Relaxed point defects in Ga3AlP4 (I-42m)

Each is one defect in a periodic cell, named by the atoms that it adds and removes. Nearby atoms may have rearranged, and its site needn't be the most stable one. Unless it was free, the lattice is the bulk crystal's, which may come from another functional.

Zn in place of one Ga atom (Al6Ga17P24Zn, charge -1), relaxed in r2SCAN:
48
Lattice="2.7296 -8.1888 -5.4589 2.7296 8.1888 -5.4589 8.1888 -2.7296 5.4589" pbc="T T T"
Ga 5.458 -2.723 -8.193
Ga 8.169 0.009 -8.168
Zn 5.454 2.728 -8.18
P 6.825 -4.099 -6.829
P 4.097 -1.357 -6.826
P 9.557 -1.365 -6.835
P 6.826 1.37 -6.823
P 4.101 4.094 -6.819
Ga 2.757 -2.74 -5.453
Ga 8.192 -2.727 -5.468
Ga 13.616 -2.718 -5.452
Al 5.488 0.008 -5.472
Ga 8.187 2.701 -5.467
Ga 2.743 2.751 -5.47
Al 5.436 5.454 -5.461
Al 5.449 -5.44 -5.446
Al 10.927 -0.023 -5.446
P 6.818 -6.83 -4.096
P 4.089 -4.102 -4.092
P 9.547 -4.099 -4.098
P 6.832 -1.368 -4.093
P 12.284 -1.361 -4.092
P 4.099 1.362 -4.105
P 9.567 1.364 -4.092
P 6.827 4.089 -4.108
P 4.087 6.836 -4.1
Ga 5.45 -2.744 -2.753
Ga 10.93 -2.718 -2.751
Ga 8.185 -5.464 -2.729
Ga 2.731 0.002 -2.733
Ga 8.204 -0.004 -2.732
Ga 5.462 2.73 -2.739
Ga 10.935 2.715 -2.707
Ga 8.185 5.452 -2.737
P 9.55 -6.826 -1.357
P 6.82 -4.098 -1.364
P 4.092 -1.375 -1.367
P 9.56 -1.368 -1.358
P 1.365 1.362 -1.359
P 6.825 1.359 -1.368
P 9.55 4.09 -1.374
Al 8.195 -2.739 -0.001
Ga 5.45 -0.003 -0.006
Al 8.187 2.731 -0.001
P 9.559 -4.103 1.363
P 6.825 -1.366 1.357
P 9.547 1.361 1.364
Ga 8.186 0.001 2.737

Zn in place of one Ga atom (Al6Ga17P24Zn, charge +1), relaxed in r2SCAN:
48
Lattice="2.7296 -8.1888 -5.4589 2.7296 8.1888 -5.4589 8.1888 -2.7296 5.4589" pbc="T T T"
Ga 5.463 -2.733 -8.178
P 4.106 -1.316 -6.869
P 6.845 -4.085 -6.841
P 9.518 -1.334 -6.82
P 6.333 1.847 -6.641
P 4.537 3.623 -6.641
Al 5.466 -5.427 -5.505
Ga 2.774 -2.697 -5.528
Ga 8.165 -2.721 -5.458
Al 5.367 0.054 -5.41
Ga 2.778 2.634 -5.388
Al 5.557 5.378 -5.408
P 4.167 -4.007 -4.203
P 12.196 -1.423 -4.208
P 9.503 1.33 -4.153
P 4.057 6.78 -4.162
P 6.825 -6.787 -4.12
P 9.534 -4.093 -4.113
P 6.832 -1.311 -4.121
P 6.872 4.118 -3.956
P 4.046 1.302 -3.948
Zn 2.746 -5.462 -3.215
Ga 5.567 -8.33 -2.953
Ga 5.472 -2.697 -2.765
Ga 10.899 -2.723 -2.761
Ga 8.189 -5.445 -2.726
Ga 8.19 -0.012 -2.705
Ga 5.471 2.707 -2.689
Ga 2.698 -0.049 -2.626
P 9.573 -6.799 -1.392
P 6.817 -4.078 -1.378
P 9.572 -1.375 -1.352
P 4.103 -1.411 -1.331
P 6.827 1.339 -1.335
P 1.347 1.363 -1.344
P 9.582 4.034 -1.346
Al 8.194 -8.168 -0.06
Ga 5.4 -5.35 0.016
Al 8.183 -2.728 0
Ga 5.463 -0.035 0.008
Al 8.184 2.7 0.023
P 9.593 -4.108 1.353
P 6.839 -1.365 1.385
P 9.596 1.355 1.351
Ga 8.078 -5.388 2.533
Ga 8.216 0.007 2.72
Ga 5.504 -2.705 2.774
Ga 8.166 -2.731 5.429

Ni in place of one Ga atom (Al6Ga17NiP24, charge -1, atomic moments summing to 1.6 μB), relaxed in r2SCAN:
48
Lattice="2.7296 -8.1888 -5.4589 2.7296 8.1888 -5.4589 8.1888 -2.7296 5.4589" pbc="T T T"
Ni 5.419 2.696 -8.259
Ga 5.455 -2.723 -8.185
Ga 8.136 0.031 -8.175
P 6.766 1.462 -6.882
P 4.193 4.048 -6.878
P 6.814 -4.105 -6.817
P 4.085 -1.363 -6.818
P 9.537 -1.355 -6.839
Ga 8.185 -2.726 -5.469
Al 5.485 0.035 -5.501
Ga 8.172 2.71 -5.478
Ga 2.773 2.761 -5.502
Al 5.445 5.45 -5.473
Al 5.428 -5.434 -5.41
Ga 2.763 -2.755 -5.416
Ga 13.604 -2.731 -5.449
Al 10.926 -0.043 -5.44
P 6.814 -6.828 -4.086
P 9.528 -4.119 -4.102
P 12.282 -1.376 -4.07
P 6.832 -1.346 -4.108
P 4.096 1.363 -4.112
P 9.57 1.364 -4.109
P 6.824 4.095 -4.101
P 4.08 6.825 -4.106
P 4.062 -4.126 -3.992
Ga 10.91 -2.742 -2.761
Ga 8.185 -5.473 -2.711
Ga 5.463 -2.728 -2.748
Ga 2.742 0.008 -2.717
Ga 8.207 0.004 -2.74
Ga 5.456 2.727 -2.737
Ga 10.962 2.692 -2.718
Ga 8.183 5.456 -2.734
P 6.83 -4.088 -1.354
P 4.109 -1.364 -1.355
P 9.569 -1.366 -1.37
P 6.83 1.362 -1.366
P 9.561 4.074 -1.386
P 9.558 -6.833 -1.337
P 1.362 1.359 -1.34
Al 8.205 -2.727 0.003
Ga 5.459 0.007 0.008
Al 8.195 2.729 0
P 9.567 -4.091 1.372
P 6.834 -1.364 1.368
P 9.564 1.357 1.357
Ga 8.2 0.001 2.746

Ni in place of one Ga atom (Al6Ga17NiP24, charge +1, atomic moments summing to 1.5 μB), loosely relaxed in r2SCAN:
48
Lattice="2.7296 -8.1888 -5.4589 2.7296 8.1888 -5.4589 8.1888 -2.7296 5.4589" pbc="T T T"
Ga 5.465 -2.739 -8.19
Ni 5.468 2.736 -8.164
P 6.75 1.424 -6.871
P 4.15 4.024 -6.874
P 6.811 -4.098 -6.803
P 4.098 -1.385 -6.816
P 9.556 -1.358 -6.803
Ga 2.74 -8.17 -5.452
Ga 2.73 -2.752 -5.459
Ga 8.186 -2.73 -5.465
Al 5.443 0.009 -5.472
Ga 2.743 2.721 -5.475
Al 5.436 -5.463 -5.444
P 6.831 -6.817 -4.092
P 9.57 -4.077 -4.097
P 6.814 -1.373 -4.106
P 4.088 1.365 -4.085
P 9.538 1.352 -4.106
P 6.82 4.089 -4.08
P 4.088 6.814 -4.101
P 4.01 -4.17 -4.014
P 12.375 -1.292 -4.003
Ga 5.451 -8.177 -2.758
Ga 8.202 -5.447 -2.735
Ga 5.431 -2.743 -2.743
Ga 10.945 -2.71 -2.73
Ga 2.727 -0.008 -2.733
Ga 8.176 -0.009 -2.735
Ga 5.451 2.725 -2.721
P 9.565 -6.827 -1.371
P 6.822 -4.095 -1.37
P 4.092 -1.364 -1.362
P 9.558 -1.367 -1.368
P 1.364 1.365 -1.366
P 6.822 1.363 -1.362
P 9.565 4.099 -1.348
Al 8.219 -8.186 0.011
Ga 5.437 -5.451 -0.028
Al 2.74 -2.751 -0.021
Al 8.187 -2.73 -0.012
Ga 5.46 -0.002 -0.01
Al 8.192 2.727 -0.004
P 9.558 -4.105 1.358
P 6.825 -1.363 1.358
P 9.567 1.365 1.352
Ga 8.197 -5.475 2.7
Ga 5.465 -2.726 2.712
Ga 8.201 -0.003 2.714

Ni in place of one Ga atom (Al6Ga17NiP24, charge +3), relaxed in r2SCAN:
48
Lattice="2.7296 -8.1888 -5.4589 2.7296 8.1888 -5.4589 8.1888 -2.7296 5.4589" pbc="T T T"
Ni 5.476 0.012 -10.836
Ga 5.424 -2.741 -8.198
P 6.797 -4.118 -6.832
P 9.51 -1.376 -6.842
P 4.093 -1.35 -6.835
P 6.802 1.365 -6.815
P 4.102 4.071 -6.806
Ga 8.155 -2.736 -5.469
Ga 2.741 2.702 -5.455
Al 5.411 -5.479 -5.439
Al 5.448 -0.006 -5.442
P 12.322 -1.404 -4.2
P 4.006 6.84 -4.184
P 6.823 -6.835 -4.109
P 4.077 -4.076 -4.099
P 9.545 -4.09 -4.11
P 6.829 -1.366 -4.09
P 4.077 1.357 -4.05
P 9.557 1.384 -4.066
P 6.853 4.083 -4.042
Ga 5.418 -8.16 -2.776
Ga 2.736 -5.472 -2.772
Ga 8.168 -5.447 -2.754
Ga 10.914 -2.745 -2.763
Ga 5.47 -2.727 -2.743
Ga 2.721 -0.048 -2.718
Ga 8.197 0 -2.737
Ga 5.463 2.724 -2.722
P 9.546 -6.815 -1.381
P 6.819 -4.099 -1.372
P 9.581 -1.358 -1.384
P 6.868 1.388 -1.36
P 4.119 -1.359 -1.347
P 1.224 1.226 -1.274
P 9.716 4.216 -1.247
Al 8.149 -8.165 -0.053
Ga 5.464 -5.454 -0.025
Ga 10.914 -5.462 -0.031
Al 2.767 -2.752 -0.019
Al 8.206 -2.741 -0.032
Ga 5.487 0.024 -0.011
Al 8.227 2.75 0.045
P 6.839 -1.379 1.347
P 9.563 -4.097 1.357
P 9.562 1.313 1.388
Ga 8.242 -5.459 2.734
Ga 5.483 -2.69 2.743
Ga 8.139 -0.025 2.734

Ni in place of one Ga atom (Al6Ga17NiP24, charge -3), relaxed in r2SCAN:
48
Lattice="2.7296 -8.1888 -5.4589 2.7296 8.1888 -5.4589 8.1888 -2.7296 5.4589" pbc="T T T"
Ga 5.442 -2.698 -8.182
Ga 8.115 0.043 -8.112
P 6.719 1.474 -6.916
P 4.201 4.012 -6.917
P 6.806 -4.097 -6.817
P 9.555 -1.351 -6.815
P 4.087 -1.335 -6.814
Ga 8.184 -2.722 -5.458
Al 5.511 0.061 -5.513
Ga 8.143 2.652 -5.495
Ga 2.785 2.807 -5.514
Al 5.391 5.426 -5.499
Al 5.4 -5.402 -5.395
Ga 2.8 -2.763 -5.403
Ga 13.568 -2.671 -5.39
Al 10.96 -0.046 -5.39
P 6.795 -6.824 -4.08
P 9.539 -4.091 -4.082
P 6.819 -1.35 -4.099
P 4.086 1.368 -4.111
P 9.569 1.371 -4.08
P 6.813 4.092 -4.117
P 4.085 6.837 -4.097
P 3.993 -4.187 -3.99
P 12.384 -1.239 -3.987
Ga 5.413 -2.773 -2.795
Ga 10.975 -2.659 -2.786
Ga 8.168 -5.458 -2.711
Ni 2.731 -5.443 -2.727
Ga 2.717 0.012 -2.726
Ga 8.207 -0.007 -2.732
Ga 5.446 2.735 -2.741
Ga 8.162 5.448 -2.726
Ga 10.96 2.685 -2.646
P 6.8 -4.089 -1.352
P 4.084 -1.375 -1.367
P 9.564 -1.362 -1.35
P 6.815 1.362 -1.36
P 9.54 4.1 -1.354
P 9.541 -6.813 -1.331
P 1.352 1.374 -1.341
Al 8.195 -2.739 0.002
Ga 5.425 0.003 0.006
Al 8.174 2.741 0.011
P 9.546 -4.105 1.377
P 6.815 -1.364 1.367
P 9.541 1.369 1.367
Ga 8.174 0.017 2.754

Ni in place of one Ga atom (Al6Ga17NiP24, charge -2, atomic moments summing to 0.8 μB), loosely relaxed in r2SCAN:
48
Lattice="2.7296 -8.1888 -5.4589 2.7296 8.1888 -5.4589 8.1888 -2.7296 5.4589" pbc="T T T"
Ga 5.461 -2.719 -8.19
Ga 8.127 0.049 -8.146
P 6.714 1.468 -6.881
P 4.221 3.982 -6.878
P 6.818 -4.106 -6.821
P 4.103 -1.361 -6.818
P 9.553 -1.357 -6.824
Ga 8.193 -2.733 -5.464
Al 5.495 0.033 -5.49
Ga 8.162 2.675 -5.487
Ga 2.782 2.762 -5.492
Al 5.432 5.421 -5.48
Al 5.421 -5.42 -5.42
Ga 2.789 -2.763 -5.431
Ga 13.604 -2.702 -5.426
Al 10.961 -0.049 -5.42
P 6.813 -6.826 -4.091
P 9.556 -4.101 -4.095
P 6.834 -1.362 -4.103
P 4.096 1.353 -4.094
P 9.57 1.35 -4.094
P 6.831 4.083 -4.098
P 4.098 6.825 -4.103
P 4.038 -4.155 -4.024
P 12.352 -1.314 -4.023
Ni 2.731 -5.461 -2.781
Ga 5.443 -2.766 -2.779
Ga 10.961 -2.702 -2.766
Ga 8.191 -5.469 -2.723
Ga 2.734 -0.007 -2.72
Ga 8.211 -0.018 -2.729
Ga 5.46 2.724 -2.732
Ga 10.985 2.657 -2.684
Ga 8.189 5.441 -2.727
P 6.822 -4.104 -1.361
P 4.098 -1.388 -1.365
P 9.571 -1.377 -1.353
P 1.367 1.361 -1.352
P 6.826 1.352 -1.362
P 9.571 4.071 -1.363
P 9.561 -6.833 -1.35
Al 8.202 -2.751 0.002
Ga 5.441 -0.01 0
Al 8.192 2.723 0.004
P 9.564 -4.117 1.373
P 6.827 -1.374 1.36
P 9.561 1.356 1.359
Ga 8.195 -0.002 2.736

Ni in place of one Ga atom (Al6Ga17NiP24, atomic moments summing to 2.1 μB), loosely relaxed in r2SCAN:
48
Lattice="2.7296 -8.1888 -5.4589 2.7296 8.1888 -5.4589 8.1888 -2.7296 5.4589" pbc="T T T"
Ga 5.463 -2.735 -8.186
Ni 5.467 2.731 -8.158
P 6.776 1.405 -6.88
P 4.133 4.046 -6.885
P 6.815 -4.101 -6.808
P 4.097 -1.38 -6.815
P 9.561 -1.361 -6.807
Ga 8.19 -2.732 -5.461
Al 5.458 0.012 -5.477
Ga 2.743 2.736 -5.483
Ga 2.735 -8.165 -5.436
Al 5.44 -5.462 -5.435
Ga 2.736 -2.756 -5.444
P 6.835 -6.824 -4.095
P 9.568 -4.082 -4.096
P 6.813 -1.373 -4.107
P 4.089 1.366 -4.103
P 9.539 1.362 -4.106
P 6.816 4.09 -4.094
P 4.096 6.812 -4.101
P 4.022 -4.169 -4.03
P 12.363 -1.295 -4.017
Ga 5.456 -8.182 -2.737
Ga 8.201 -5.454 -2.728
Ga 5.431 -2.749 -2.742
Ga 10.945 -2.709 -2.727
Ga 2.725 -0.005 -2.74
Ga 8.18 -0.007 -2.735
Ga 5.449 2.726 -2.729
P 9.563 -6.831 -1.367
P 6.822 -4.095 -1.372
P 4.09 -1.365 -1.37
P 9.554 -1.365 -1.369
P 1.369 1.363 -1.366
P 6.824 1.366 -1.366
P 9.562 4.105 -1.35
Al 8.214 -8.19 0.024
Ga 5.437 -5.462 -0.027
Al 2.724 -2.75 -0.026
Al 8.186 -2.73 -0.008
Ga 5.459 -0.003 -0.01
Al 8.193 2.732 -0.001
P 9.551 -4.102 1.352
P 6.824 -1.365 1.357
P 9.563 1.365 1.353
Ga 8.192 -5.468 2.721
Ga 5.46 -2.729 2.72
Ga 8.198 -0.004 2.722

Ni in place of one Ga atom (Al6Ga17NiP24, charge +2, atomic moments summing to 0.7 μB), loosely relaxed in r2SCAN:
48
Lattice="2.7296 -8.1888 -5.4589 2.7296 8.1888 -5.4589 8.1888 -2.7296 5.4589" pbc="T T T"
Ni 5.457 0.001 -10.894
Ga 5.433 -2.718 -8.226
P 6.813 -4.09 -6.849
P 4.089 -1.353 -6.839
P 9.526 -1.369 -6.847
P 6.801 1.365 -6.817
P 4.091 4.065 -6.819
Al 5.444 -5.444 -5.454
Ga 8.166 -2.725 -5.479
Ga 2.734 2.698 -5.458
Al 5.443 -0.006 -5.447
P 12.342 -1.41 -4.204
P 4.021 6.885 -4.191
P 6.833 -6.818 -4.105
P 4.093 -4.069 -4.091
P 9.543 -4.093 -4.122
P 6.825 -1.365 -4.098
P 4.068 1.353 -4.055
P 9.555 1.376 -4.075
P 6.833 4.078 -4.058
Ga 5.427 -8.16 -2.779
Ga 2.737 -5.476 -2.78
Ga 10.928 -2.745 -2.784
Ga 8.18 -5.443 -2.747
Ga 5.474 -2.724 -2.734
Ga 2.715 -0.028 -2.685
Ga 8.192 -0.007 -2.741
Ga 5.458 2.714 -2.724
Ga 8.204 5.46 -2.71
P 9.555 -6.805 -1.37
P 6.827 -4.093 -1.362
P 9.578 -1.366 -1.395
P 6.841 1.358 -1.359
P 4.113 -1.367 -1.338
P 1.281 1.281 -1.225
P 9.649 4.161 -1.239
Al 8.17 -8.173 -0.049
Ga 5.461 -5.459 -0.025
Ga 10.919 -5.454 -0.008
Al 2.744 -2.751 -0.023
Al 8.213 -2.738 -0.016
Ga 5.478 0.003 0.01
Al 8.195 2.717 0.016
P 9.559 -4.089 1.382
P 6.842 -1.388 1.372
P 9.556 1.316 1.385
Ga 8.212 -5.459 2.746
Ga 8.158 -0.031 2.759

Mn in place of one Al atom (Al5Ga18MnP24, charge +4, atomic moments summing to 2.3 μB), relaxed in r2SCAN:
48
Lattice="2.7296 -8.1888 -5.4589 2.7296 8.1888 -5.4589 8.1888 -2.7296 5.4589" pbc="T T T"
Ga 5.507 -2.724 -8.19
Ga 8.197 -0.031 -8.199
Ga 5.423 2.721 -8.2
P 6.843 -4.13 -6.815
P 9.571 -1.367 -6.811
P 4.132 -1.315 -6.775
P 6.789 1.317 -6.807
P 4.079 4.087 -6.83
Al 5.459 -5.478 -5.466
Ga 8.219 -2.74 -5.496
Ga 8.175 2.722 -5.453
Ga 2.746 -2.734 -5.409
Mn 5.47 -0.002 -5.446
P 6.832 -6.832 -4.053
P 4.101 -4.121 -4.068
P 9.557 -4.089 -4.06
P 6.799 -1.356 -4.123
P 12.296 -1.382 -4.097
P 4.1 1.32 -4.125
P 9.543 1.363 -4.101
P 6.825 4.088 -4.089
P 4.096 6.825 -4.091
Ga 8.178 0.036 -2.753
Ga 8.204 -5.458 -2.728
Ga 5.429 -2.738 -2.736
Ga 10.912 -2.678 -2.74
Ga 2.711 -0.051 -2.743
Ga 5.492 2.721 -2.747
P 6.791 -4.112 -1.378
P 4.101 -1.37 -1.35
P 9.522 -1.358 -1.367
P 1.382 1.344 -1.374
P 9.552 4.078 -1.354
P 9.586 -6.798 -1.343
P 6.818 1.351 -1.336
Al 8.212 -8.176 -0.008
Al 2.715 -2.735 -0.022
Al 8.162 -2.735 -0.027
Ga 5.446 0.002 -0.012
Ga 10.903 0.011 -0.037
Al 8.187 2.735 0.01
P 9.535 -4.102 1.358
P 6.829 -1.367 1.388
P 9.572 1.367 1.401
Ga 8.175 -5.459 2.706
Ga 5.459 -2.722 2.713
Ga 8.184 0.015 2.718
Ga 8.181 -2.729 5.414

Mn in place of one Al atom (Al5Ga18MnP24, charge +2, atomic moments summing to 2.3 μB), relaxed in r2SCAN:
48
Lattice="2.7296 -8.1888 -5.4589 2.7296 8.1888 -5.4589 8.1888 -2.7296 5.4589" pbc="T T T"
Ga 5.51 -2.736 -8.188
Ga 8.196 -0.04 -8.194
Ga 5.411 2.72 -8.198
P 6.832 -4.119 -6.82
P 9.569 -1.361 -6.82
P 4.15 -1.321 -6.763
P 6.77 1.311 -6.789
P 4.092 4.097 -6.831
Al 5.464 -5.488 -5.456
Ga 8.224 -2.752 -5.502
Ga 2.732 -2.738 -5.404
Mn 5.47 0.004 -5.417
Ga 8.17 2.729 -5.426
P 6.821 -6.832 -4.072
P 4.101 -4.13 -4.078
P 9.563 -4.097 -4.069
P 6.805 -1.376 -4.131
P 12.291 -1.381 -4.114
P 4.09 1.352 -4.136
P 9.555 1.36 -4.101
P 6.814 4.102 -4.095
P 4.089 6.831 -4.103
Ga 8.192 -5.465 -2.725
Ga 5.423 -2.739 -2.725
Ga 10.922 -2.693 -2.734
Ga 2.715 -0.035 -2.734
Ga 8.177 0.028 -2.743
Ga 5.486 2.717 -2.74
P 9.583 -6.804 -1.365
P 6.797 -4.115 -1.378
P 4.1 -1.356 -1.362
P 9.532 -1.376 -1.374
P 1.374 1.361 -1.384
P 6.818 1.36 -1.353
P 9.548 4.091 -1.372
Al 8.206 -8.174 -0.006
Al 2.725 -2.725 -0.007
Al 8.16 -2.736 -0.007
Ga 5.459 -0.005 0.011
Ga 10.893 0.019 -0.049
Al 8.199 2.731 -0.005
P 9.54 -4.095 1.353
P 6.826 -1.362 1.365
P 9.567 1.373 1.387
Ga 8.177 -5.453 2.723
Ga 5.47 -2.727 2.723
Ga 8.195 -0.001 2.726
Ga 8.194 -2.738 5.431

Mn in place of one Al atom (Al5Ga18MnP24, atomic moments summing to 3.7 μB), loosely relaxed in r2SCAN:
48
Lattice="2.7296 -8.1888 -5.4589 2.7296 8.1888 -5.4589 8.1888 -2.7296 5.4589" pbc="T T T"
Ga 5.443 -2.73 -8.2
P 6.813 -4.087 -6.829
P 4.084 -1.377 -6.823
P 9.545 -1.358 -6.831
P 6.83 1.369 -6.823
P 4.104 4.085 -6.825
Al 5.458 -5.455 -5.462
Ga 8.168 -2.708 -5.477
Mn 5.462 -0.004 -5.458
Al 10.912 -0.003 -5.46
Ga 2.755 2.706 -5.473
Al 5.455 5.448 -5.444
P 6.825 -6.828 -4.11
P 4.092 -4.088 -4.106
P 9.541 -4.09 -4.1
P 6.807 -1.352 -4.053
P 12.284 -1.366 -4.099
P 4.114 1.345 -4.055
P 9.552 1.365 -4.098
P 6.827 4.084 -4.091
P 4.084 6.823 -4.099
Ga 5.45 -8.178 -2.745
Ga 2.745 -5.461 -2.743
Ga 8.182 -5.463 -2.74
Ga 5.453 -2.739 -2.719
Ga 10.924 -2.739 -2.741
Ga 2.73 -0.013 -2.715
Ga 8.203 0.002 -2.721
Ga 5.469 2.731 -2.715
Ga 10.92 2.722 -2.732
Ga 8.184 5.454 -2.731
P 9.542 -6.835 -1.375
P 6.838 -4.096 -1.361
P 9.565 -1.383 -1.36
P 1.361 1.364 -1.363
P 6.832 1.361 -1.351
P 9.554 4.091 -1.366
P 4.09 -1.379 -1.344
Ga 5.457 -5.46 -0.017
Ga 10.91 -5.464 -0.024
Al 8.196 -2.737 0.009
Ga 5.463 -0.007 -0.003
Al 8.193 2.728 -0.005
P 9.561 -4.107 1.367
P 6.82 -1.373 1.362
P 9.557 1.344 1.359
Ga 8.184 -0.009 2.726
Ga 8.186 -2.731 5.453

Mn in place of one Al atom (Al5Ga18MnP24, charge -2, atomic moments summing to 3.8 μB), loosely relaxed in r2SCAN:
48
Lattice="2.7296 -8.1888 -5.4589 2.7296 8.1888 -5.4589 8.1888 -2.7296 5.4589" pbc="T T T"
Ga 5.424 -2.732 -8.179
P 6.817 -4.085 -6.825
P 4.091 -1.37 -6.837
P 9.546 -1.375 -6.821
P 6.83 1.372 -6.839
P 4.097 4.085 -6.815
Al 5.457 -5.45 -5.464
Ga 2.743 -2.714 -5.482
Ga 13.639 -2.732 -5.455
Mn 5.471 -0.003 -5.495
Al 10.91 -0.013 -5.451
Al 5.46 5.459 -5.455
Ga 8.156 -2.714 -5.411
Ga 2.756 2.7 -5.405
P 6.829 -6.825 -4.109
P 4.099 -4.086 -4.101
P 9.555 -4.105 -4.11
P 12.278 -1.373 -4.089
P 6.797 -1.335 -4.098
P 4.136 1.331 -4.107
P 9.549 1.356 -4.092
P 6.818 4.082 -4.099
P 4.089 6.819 -4.094
Ga 5.454 -8.17 -2.717
Ga 2.751 -5.462 -2.723
Ga 8.199 -5.464 -2.732
Ga 10.919 -2.759 -2.713
Ga 5.493 -2.71 -2.742
Ga 2.762 0.036 -2.736
Ga 8.178 -0.039 -2.728
Ga 5.425 2.712 -2.733
Ga 10.928 2.715 -2.728
Ga 8.17 5.451 -2.729
P 9.543 -6.837 -1.358
P 6.843 -4.096 -1.364
P 4.095 -1.373 -1.366
P 9.573 -1.367 -1.357
P 1.351 1.367 -1.364
P 6.823 1.358 -1.371
P 9.547 4.082 -1.367
Ga 5.457 -5.473 -0.028
Al 8.209 -2.734 -0.001
Ga 5.46 -0.003 -0.01
Al 8.175 2.717 0.001
P 9.535 1.358 1.349
P 9.562 -4.092 1.375
P 6.821 -1.378 1.358
Ga 8.176 0.002 2.728

Mn in place of one Al atom (Al5Ga18MnP24, charge -4, atomic moments summing to 3.1 μB), relaxed in r2SCAN:
48
Lattice="2.7296 -8.1888 -5.4589 2.7296 8.1888 -5.4589 8.1888 -2.7296 5.4589" pbc="T T T"
Ga 5.426 -2.722 -8.182
P 4.062 -1.378 -6.869
P 6.799 -4.081 -6.817
P 9.533 -1.375 -6.824
P 6.789 1.329 -6.777
P 4.099 4.081 -6.806
Al 5.449 -5.449 -5.45
Ga 2.758 -2.707 -5.475
Mn 5.429 -0.045 -5.496
Ga 2.732 -8.167 -5.435
Ga 8.142 -2.697 -5.415
Al 10.907 -0.024 -5.445
Ga 2.773 2.685 -5.403
P 6.822 -6.827 -4.125
P 4.105 -4.083 -4.099
P 9.542 -4.105 -4.136
P 12.269 -1.364 -4.082
P 6.801 -1.315 -4.11
P 4.156 1.325 -4.116
P 9.555 1.349 -4.092
P 6.817 4.084 -4.107
P 4.091 6.818 -4.095
Ga 5.434 -8.132 -2.707
Ga 2.789 -5.475 -2.698
Ga 8.196 -5.459 -2.736
Ga 10.91 -2.752 -2.727
Ga 5.515 -2.697 -2.743
Ga 8.197 -0.047 -2.734
Ga 2.769 0.058 -2.736
Ga 5.418 2.724 -2.736
Ga 10.941 2.716 -2.718
Ga 8.173 5.459 -2.727
P 9.531 -6.842 -1.356
P 6.841 -4.1 -1.366
P 4.093 -1.378 -1.375
P 1.351 1.365 -1.364
P 6.833 1.359 -1.406
P 9.554 4.091 -1.367
P 9.574 -1.381 -1.344
Ga 5.457 -5.485 -0.029
Al 2.73 -2.72 0.01
Al 8.206 -2.747 0.014
Ga 5.475 0.007 -0.015
Al 8.18 2.712 -0.009
P 9.544 1.349 1.335
P 9.568 -4.093 1.373
P 6.828 -1.382 1.354
Ga 8.188 0.005 2.733

Mn in place of one Al atom (Al5Ga18MnP24, charge -3, atomic moments summing to 3.4 μB), relaxed in r2SCAN:
48
Lattice="2.7296 -8.1888 -5.4589 2.7296 8.1888 -5.4589 8.1888 -2.7296 5.4589" pbc="T T T"
Ga 5.409 -2.72 -8.177
P 6.807 -4.068 -6.825
P 4.079 -1.362 -6.841
P 9.523 -1.372 -6.826
P 6.808 1.351 -6.812
P 4.102 4.078 -6.823
Al 5.458 -5.437 -5.47
Mn 5.458 -0.016 -5.482
Al 10.905 -0.023 -5.454
Ga 8.174 2.701 -5.482
Ga 8.144 -2.701 -5.408
Ga 13.628 -2.733 -5.447
Ga 2.775 2.69 -5.403
P 6.837 -6.825 -4.137
P 4.104 -4.068 -4.118
P 9.547 -4.107 -4.124
P 12.276 -1.365 -4.085
P 6.805 -1.323 -4.098
P 4.149 1.328 -4.105
P 9.548 1.345 -4.093
P 6.812 4.087 -4.099
P 4.089 6.817 -4.092
Ga 5.444 -8.138 -2.718
Ga 2.786 -5.462 -2.719
Ga 8.192 -5.462 -2.732
Ga 10.919 -2.761 -2.719
Ga 5.511 -2.707 -2.737
Ga 8.193 -0.059 -2.72
Ga 2.767 0.047 -2.725
Ga 5.414 2.719 -2.724
Ga 10.934 2.71 -2.727
Ga 8.161 5.463 -2.723
P 9.527 -6.84 -1.359
P 4.096 -1.384 -1.368
P 6.838 1.356 -1.388
P 9.547 4.083 -1.377
P 6.839 -4.109 -1.346
P 9.587 -1.38 -1.343
P 1.342 1.359 -1.347
Ga 10.938 -5.439 -0.043
Al 2.725 -2.724 0.001
Al 8.214 -2.736 0.003
Ga 5.471 -0.002 -0.027
Al 8.182 2.713 -0.001
P 9.541 1.344 1.341
P 9.573 -4.095 1.373
P 6.826 -1.375 1.356
Ga 8.181 0.005 2.742

Mn in place of one Al atom (Al5Ga18MnP24, charge -1, atomic moments summing to 4.3 μB), relaxed in r2SCAN:
48
Lattice="2.7296 -8.1888 -5.4589 2.7296 8.1888 -5.4589 8.1888 -2.7296 5.4589" pbc="T T T"
Ga 5.43 -2.731 -8.188
P 6.817 -4.081 -6.819
P 4.072 -1.386 -6.842
P 9.545 -1.373 -6.825
P 6.846 1.38 -6.843
P 4.098 4.087 -6.82
Al 5.458 -5.449 -5.458
Ga 13.641 -2.731 -5.454
Mn 5.462 -0.005 -5.456
Al 10.908 -0.014 -5.453
Al 5.459 5.458 -5.457
Ga 8.175 -2.727 -5.44
Ga 2.742 2.719 -5.437
P 6.83 -6.828 -4.111
P 4.094 -4.082 -4.104
P 9.553 -4.105 -4.108
P 6.848 -1.384 -4.07
P 12.281 -1.367 -4.091
P 4.076 1.377 -4.07
P 9.551 1.36 -4.094
P 6.823 4.086 -4.098
P 4.089 6.818 -4.096
Ga 5.455 -8.174 -2.731
Ga 2.754 -5.46 -2.729
Ga 8.191 -5.464 -2.736
Ga 10.92 -2.753 -2.728
Ga 5.485 -2.734 -2.731
Ga 2.729 0.014 -2.726
Ga 8.197 -0.026 -2.725
Ga 5.433 2.731 -2.73
Ga 10.924 2.721 -2.73
Ga 8.181 5.455 -2.734
P 9.537 -6.843 -1.365
P 6.844 -4.099 -1.354
P 4.096 -1.372 -1.367
P 9.574 -1.37 -1.353
P 1.354 1.368 -1.353
P 6.826 1.362 -1.377
P 9.551 4.088 -1.366
Ga 5.46 -5.466 -0.018
Ga 10.916 -5.461 -0.027
Al 8.207 -2.732 0.004
Ga 5.463 -0.001 -0.014
Al 8.182 2.72 -0.005
P 9.56 -4.103 1.366
P 6.822 -1.372 1.355
P 9.542 1.356 1.352
Ga 8.183 -0.003 2.726
